Relaxed structures from a DFT study of these cases:
- (cyclopentadienyl)trimethoxohafnium adsorbed on amorphous TiO2 with 4.1 OH per nm²
- the reaction O-H* + HfCp(OMe)3 → O-Hf(C5H5)(OMe)2* + MeOH (HfCp(OMe)3 = (cyclopentadienyl)trimethoxohafnium) on amorphous TiO2 with 4.1 OH per nm²
- the reaction HfCp(OMe)3 → Hf(C5H5)(OMe)2* + OMe* (HfCp(OMe)3 = (cyclopentadienyl)trimethoxohafnium) on amorphous TiO2 with 4.1 OH per nm²
- the reaction O-H* + HfCp(OMe)3 → O-Hf(OMe)3* + CpH (HfCp(OMe)3 = (cyclopentadienyl)trimethoxohafnium) on amorphous TiO2 with 4.1 OH per nm²

They can include metastable forms and reference structures, such as a clean host or a free molecule. Learned potentials proposed many of the starting structures, and made any amorphous part.

A slab (C7H16HfO77Ti36), relaxed in r2SCAN+rVV10 with the first 47 atoms held:
137
Lattice="13 0 0 -6.5 11.2583 0 0 0 32.5" pbc="T T F"
O 7.145 3.862 6
O -3.152 5.491 6.403
O 4.19 3.112 6.476
O 3.922 0.177 6.751
Ti 8.773 4.061 6.781
O -2.293 8.465 6.923
O 9.6 2.466 7.042
Ti 5.65 3.967 7.069
Ti -2.344 6.75 7.476
Ti 3.905 1.723 7.724
O 5.365 5.664 7.66
Ti -2.189 10.043 7.885
O -0.652 6.258 7.987
Ti 9.406 1.253 8.396
O 8.118 4.448 8.43
O 4.618 8.38 8.356
O 4.009 11.092 8.418
O 5.609 2.754 8.466
O 7.615 0.843 8.588
O 2.293 1.978 8.579
O -0.467 9.516 8.633
O -3.709 9.711 8.83
Ti 5.281 6.845 9.042
O 4.681 0.531 9.054
O -3.212 6.684 9.059
O 7.301 7.459 9.077
O 1.489 4.777 9.332
O 6.505 10.214 9.358
Ti 4.756 9.804 9.48
Ti 6.247 1.338 9.596
Ti 8.244 5.801 9.605
Ti 0.102 5.889 9.558
Ti -5.104 9.102 9.731
O 9.808 2.031 9.945
O 3.756 6.204 9.909
Ti 1.299 1.832 10.098
Ti 0.307 9.35 10.187
O 2.165 9.78 10.227
O -0.526 1.768 10.281
O 6.402 5.481 10.282
O 0.693 7.411 10.531
Ti 2.87 4.807 10.566
O -1.097 5.112 10.661
O 4.293 3.589 10.766
O 5.373 8.192 10.752
O -0.17 11.157 10.923
O 1.778 0.325 10.963
O 6.777 2.582 11.1
Ti 11 1.455 11.211
O 8.956 5.045 11.152
O 1.86 3.074 11.303
O -1.408 8.965 11.269
Ti 5.789 4.256 11.449
O -4.381 8.684 11.422
O 4.408 10.74 11.35
Ti -2.423 4.915 11.879
Ti 2.618 10.139 11.967
O 1.941 5.524 12.078
O 8.75 0.732 12.177
O 10.717 3.04 12.212
O 4.6 5.597 12.298
Ti 1.491 7.297 12.296
Ti 5.016 7.491 12.34
O 3.098 8.146 12.306
Ti -2.833 8.534 12.345
O 0.91 9.361 12.431
O -2.407 6.711 12.61
Ti -0.801 10.433 12.612
Ti 2.114 0.107 12.746
Ti 7.445 1.848 12.715
O -2.744 10.586 12.728
O 12.058 1.205 13.022
O 6.731 6.938 13.035
Ti 1.858 3.414 13.161
O 6.188 0.75 13.447
O 6.167 3.931 13.357
O 5.455 8.994 13.367
O 2.109 1.665 13.616
O 0.214 3.799 13.647
O -5.606 10.329 13.598
Ti 5.299 10.802 13.705
O -2.272 4.659 13.921
H 0.239 5.966 13.924
O 0.491 6.904 13.864
O -1.195 9.135 13.935
Ti -1.444 2.98 14.001
Ti 7.292 8.351 13.982
O 3.435 10.446 13.977
O 8.247 2.687 14.149
Ti 4.644 5.052 14.135
O -3.818 8.13 14.076
O 3.151 4.087 14.276
Ti -2.948 6.397 14.491
O 4.199 6.82 14.499
H 6.935 0.376 14.973
Ti 7.309 4.246 15.031
O 10.498 1.886 15.068
O 8.542 5.564 15.128
Ti -0.411 8.302 15.324
O 1.336 8.867 15.502
O 7.715 0.315 15.558
O 5.77 5.084 15.614
O -1.642 6.842 15.591
O 5.72 11.073 15.555
O 6.651 8.173 15.666
Ti 2.688 10.058 15.657
Ti 8.77 1.863 15.931
H 6.097 10.255 15.925
O -0.552 2.912 15.985
H 0.309 4.79 15.989
H 1.459 3.447 16.149
Ti 4.958 7.472 16.057
C 0.465 3.804 16.43
O 3.982 8.943 16.351
O 7.584 3.154 16.461
O 9.704 0.255 16.8
O -1.013 9.186 16.8
Hf 11.492 1.299 16.94
H -2.43 4.54 17.065
H -1.907 9.031 17.117
O 9.922 2.6 17.469
H 0.422 3.909 17.516
H 5.138 5.701 17.638
O 4.794 6.603 17.646
C 10.015 3.971 17.819
H -5.804 10.352 17.766
H 9.012 4.387 17.913
H 1.473 1.642 18.018
C -6.36 11.137 18.259
C 0.554 1.221 18.396
H 10.534 4.06 18.778
H 4.779 10.094 18.9
C 5.377 10.993 18.881
C -0.452 1.909 19.119
C 11.518 0.988 19.421
H -0.43 2.951 19.402
H 10.591 1.218 19.923

A slab (C8H20HfO78Ti36), relaxed in r2SCAN+rVV10 with the first 47 atoms held:
143
Lattice="13 0 0 -6.5 11.2583 0 0 0 32.5" pbc="T T F"
O 7.145 3.862 6
O -3.152 5.491 6.403
O 4.19 3.112 6.476
O 3.922 0.177 6.751
Ti 8.773 4.061 6.781
O -2.293 8.465 6.923
O 9.6 2.466 7.042
Ti 5.65 3.967 7.07
Ti -2.344 6.75 7.476
Ti 3.905 1.723 7.724
O 5.365 5.664 7.66
Ti -2.189 10.043 7.885
O -0.652 6.258 7.987
Ti 9.406 1.253 8.396
O 8.118 4.448 8.43
O 4.618 8.38 8.356
O 4.009 11.092 8.418
O 5.609 2.754 8.466
O 7.615 0.843 8.588
O 2.293 1.978 8.579
O -0.467 9.516 8.633
O -3.709 9.711 8.83
Ti 5.281 6.845 9.042
O 4.681 0.531 9.054
O -3.212 6.684 9.059
O 7.301 7.459 9.077
O 1.489 4.777 9.332
O 6.505 10.214 9.358
Ti 4.756 9.804 9.48
Ti 6.247 1.338 9.596
Ti 8.244 5.801 9.605
Ti 0.102 5.889 9.558
Ti -5.104 9.102 9.731
O 9.808 2.031 9.946
O 3.756 6.204 9.909
Ti 1.299 1.832 10.098
Ti 0.307 9.35 10.187
O 2.165 9.78 10.227
O -0.526 1.768 10.281
O 6.402 5.481 10.282
O 0.693 7.411 10.531
Ti 2.87 4.807 10.566
O -1.097 5.112 10.661
O 4.293 3.589 10.766
O 5.373 8.192 10.752
O -0.17 11.157 10.923
O 1.778 0.325 10.963
O 6.776 2.569 11.086
Ti 10.988 1.431 11.198
O 8.899 5.034 11.152
O 1.807 3.082 11.34
O -1.373 8.976 11.294
O 4.395 10.728 11.271
Ti 5.804 4.259 11.445
O -4.406 8.762 11.431
Ti -2.456 4.957 11.835
Ti 2.679 10.121 11.944
O 1.968 5.516 12.101
O 8.786 0.709 12.156
O 10.699 3.062 12.15
Ti 1.515 7.298 12.274
Ti -2.849 8.579 12.321
O 4.68 5.6 12.361
Ti 5.072 7.514 12.362
O 3.134 8.135 12.357
O 0.954 9.324 12.425
O -2.473 6.769 12.517
Ti 2.175 0.097 12.729
Ti 7.443 1.792 12.671
Ti -0.729 10.333 12.702
O -2.694 10.579 12.77
O 6.795 7.006 12.978
O 11.939 1.205 13.081
Ti 1.878 3.401 13.212
O 6.289 3.896 13.326
O 5.466 9.021 13.438
O 6.281 0.69 13.5
O 2.201 1.658 13.589
O -5.57 10.372 13.628
O -2.217 4.766 13.794
O 0.442 6.869 13.791
Ti -1.451 3.031 13.877
O 0.273 3.692 13.946
Ti 5.449 10.839 13.919
H 0.355 5.926 14.013
O -3.798 8.214 14.042
Ti 7.313 8.388 13.986
O -1.097 9.096 14.019
O 3.512 10.539 14.038
O 8.338 2.582 14.128
O 3.22 4.079 14.243
Ti 4.76 4.977 14.192
Ti -3.008 6.438 14.405
O 4.4 6.734 14.651
O 8.428 5.624 14.906
H 7.122 0.376 15.024
Ti 7.435 4.145 15.024
O 1.429 8.969 15.338
O 10.775 2.422 15.354
Ti -0.183 8.127 15.375
O 7.87 0.375 15.651
O 5.839 4.662 15.688
O -1.887 6.899 15.652
O 6.739 8.161 15.688
Ti 2.765 10.126 15.652
O 5.809 11.155 15.671
Ti 9.055 1.919 15.811
Ti 5.036 7.598 16.142
H 6.284 10.459 16.149
H 2.333 6.212 16.168
O 8.167 3.263 16.527
O 0.376 6.701 16.546
O 3.999 9.032 16.451
H 0.124 3.967 16.745
O 9.856 0.413 16.847
H 10.828 0.419 16.879
H -1.622 9.532 16.899
C 1.696 6.472 17.019
H -4 8.607 17.033
O -0.902 8.9 16.981
H 8.513 5.991 17.327
H 5.387 5.683 17.545
H 2.096 7.355 17.52
O 4.999 6.567 17.612
H -0.904 2.881 17.698
C -0.43 3.869 17.69
H 1.691 5.646 17.729
O -1.395 4.867 17.826
Hf -1.47 6.82 17.886
C -3.73 8.01 17.893
C 9 6.629 18.047
H 0.295 3.905 18.513
C -3.061 8.456 19.058
O -0.088 7.159 19.205
H -2.697 9.456 19.248
C -3.494 6.225 19.301
H 0.768 9.006 19.506
H 9.496 5.218 19.686
C -2.915 7.35 19.923
C 0.463 8.108 20.059
H 1.346 7.7 20.563
H -0.254 8.42 20.831
H -2.414 7.357 20.879
